Relaxed structures from a DFT study of the gas-phase reaction HfCpCl3 + HOSiH2OSiH2OH → Hf(OSiH2OSiH2OH)Cl3 + CpH; second reactant: a molecular model of a pair of neighbouring silanols, surface modeled: silica

They can include metastable forms and fragments. Learned potentials proposed many of the starting structures.

The reactants' complex (5 C, 3 Cl, 11 H, 1 Hf, 3 O and 2 Si atoms, singlet), relaxed in ωB97X-D3(BJ):
25
pbc="F F F"
Hf 0.747 0.057 -0.395
C 0.565 -1.792 -2.06
H 0.847 -2.79 -1.727
C -0.724 -1.209 -1.943
H -1.599 -1.684 -1.502
C -0.651 0.111 -2.446
H -1.464 0.836 -2.47
C 0.682 0.347 -2.871
H 1.07 1.283 -3.269
C 1.426 -0.835 -2.646
H 2.488 -0.966 -2.84
Cl 0.327 -1.849 1.091
Cl 0.494 2.547 -0.557
Cl 3.138 0.095 -0.272
O -1.423 0.561 0.431
H -1.442 1.518 0.262
Si -2.161 0.03 1.847
H -3.31 0.938 2.059
H -2.584 -1.361 1.644
O -1.141 0.216 3.102
Si 0.473 0.422 3.256
H 1.149 -0.787 3.739
H 0.703 1.578 4.152
O 1.081 0.9 1.767
H 1.305 1.835 1.649
